Relaxed surfaces of AcPb3 (Cmcm)

Miller indices refer to the conventional cell with roughly a = 4.8 Å, b = 23.8 Å, c = 4.7 Å. A slab's termination, or an adsorbate's site, needn't be the most stable one. Unless it was free, the lattice is the bulk crystal's, which may come from another functional.

A (010) slab (4 Ac and 12 Pb atoms), relaxed in r2SCAN with the first 4 atoms held:
16
Lattice="4.6661 0 0 0 9.5978 0 0 0 28.1285" pbc="T T F"
Pb 1.167 2.399 13.594
Pb 1.167 7.198 13.594
Ac 3.5 0 14.518
Ac 3.5 4.799 14.518
Pb 1.167 3.153 7.57
Pb 3.5 1.518 8.52
Ac 1.167 0.072 10.644
Ac 1.167 4.753 10.692
Pb 3.5 7.204 11.473
Pb 3.5 2.479 11.603
Pb 3.5 2.447 17.171
Pb 1.167 9.552 17.17
Pb 3.5 7.052 17.273
Pb 1.167 4.861 17.395
Pb 3.5 9.428 19.353
Pb 1.167 2.496 19.452

A (010) slab (4 Ac and 12 Pb atoms), relaxed in r2SCAN with the first 8 atoms held:
16
Lattice="4.6661 0 0 0 9.5978 0 0 0 25.1329" pbc="T T F"
Ac 1.167 0 10.615
Ac 1.167 4.799 10.615
Pb 3.5 2.399 11.539
Pb 3.5 7.198 11.539
Pb 1.167 2.399 13.594
Pb 1.167 7.198 13.594
Ac 3.5 0 14.518
Ac 3.5 4.799 14.518
Pb 3.336 5.274 7.215
Pb 3.336 9.123 7.215
Pb 0.951 7.198 8.3
Pb 4.011 2.399 8.488
Pb 0.655 7.198 16.644
Pb 3.715 2.399 16.833
Pb 1.33 0.475 17.918
Pb 1.33 4.324 17.918

A (041) slab (6 Ac and 18 Pb atoms), relaxed in r2SCAN with the first 10 atoms held:
24
Lattice="4.7989 0 0 2.3995 15.3629 0 0 0 26.8774" pbc="T T F"
Pb 4.799 1.126 11.607
Pb 4.799 12.593 11.564
Pb 4.799 5.335 11.888
Ac 2.399 3.184 13.18
Pb 4.799 14.973 13.384
Pb 2.399 11.275 13.493
Ac 2.399 7.701 13.698
Pb 4.799 5.55 14.989
Pb 4.799 9.759 15.271
Pb 2.399 13.655 15.313
Pb 4.799 8.534 8.27
Pb 2.398 1.498 9.312
Pb 4.798 3.51 9.266
Ac 2.399 6.189 9.447
Ac 2.399 10.499 9.884
Pb 2.4 14.003 9.906
Pb 4.799 8.368 11.316
Pb 4.799 2.517 15.562
Ac 2.4 0.386 16.993
Pb 4.799 12.245 16.972
Ac 2.399 4.696 17.431
Pb 4.8 7.375 17.611
Pb 2.401 9.387 17.565
Pb 4.799 2.351 18.607

A (151) slab (8 Ac and 24 Pb atoms), relaxed in r2SCAN with the first 16 atoms held:
32
Lattice="6.6934 0 0 -1.9081 14.7944 0 0 0 25.2153" pbc="T T F"
Pb 2.627 13.92 10.66
Pb -0.719 14.023 10.73
Ac 6.162 2.31 10.815
Pb 4.442 5.713 11.119
Pb 2.815 3.073 11.337
Ac 1.095 6.476 11.641
Pb -0.625 9.558 11.726
Pb 2.721 9.661 11.796
Pb -0.625 12.028 13.419
Pb 2.721 12.131 13.49
Ac 2.909 0.419 13.574
Pb 1.189 3.822 13.878
Pb 6.256 1.182 14.097
Ac 4.536 4.584 14.401
Pb 2.815 7.666 14.485
Pb -0.531 7.769 14.556
Pb 4.295 14.02 8.02
Ac 2.694 4.495 8.205
Pb 1.052 7.624 8.279
Pb -0.649 5.046 8.502
Pb 2.996 1.118 8.771
Ac 4.413 8.334 8.904
Pb 2.578 11.368 8.93
Pb -0.564 11.439 9.05
Pb 2.66 10.25 16.165
Pb -0.482 10.321 16.285
Ac 4.376 13.355 16.311
Pb 1.008 5.777 16.445
Pb 4.653 1.849 16.714
Pb 1.044 14.065 16.936
Ac 1.31 2.399 17.01
Pb 4.495 7.669 17.196

A (150) slab (8 Ac and 24 Pb atoms), relaxed in r2SCAN with the first 14 atoms held:
32
Lattice="4.6661 0 0 0 17.1132 0 0 0 29.1871" pbc="T T F"
Pb 1.167 2.123 12.162
Ac 1.167 15.43 12.54
Pb 1.167 11.901 12.644
Pb 3.5 7.993 13.121
Ac 3.5 4.464 13.225
Pb 3.5 0.658 13.603
Pb 3.5 13.494 14.443
Pb 1.167 9.764 14.744
Pb 1.167 5.487 15.585
Ac 1.167 1.681 15.962
Pb 1.167 15.265 16.066
Pb 3.5 11.358 16.543
Ac 3.5 7.828 16.648
Pb 3.5 4.022 17.025
Pb 1.167 15.664 8.513
Pb 3.5 5.678 9.109
Pb 1.167 8.589 9.26
Ac 1.167 12.111 9.298
Pb 1.167 3.626 9.369
Ac 3.5 0.942 9.836
Pb 3.5 14.455 10.159
Pb 3.5 10.084 10.915
Pb 1.167 6.377 11.338
Pb 3.5 16.882 17.849
Pb 1.167 13.175 18.272
Pb 1.167 8.804 19.028
Ac 1.167 5.203 19.351
Pb 3.5 2.519 19.818
Ac 3.5 11.147 19.889
Pb 3.5 14.669 19.927
Pb 1.167 0.467 20.078
Pb 3.5 7.594 20.674
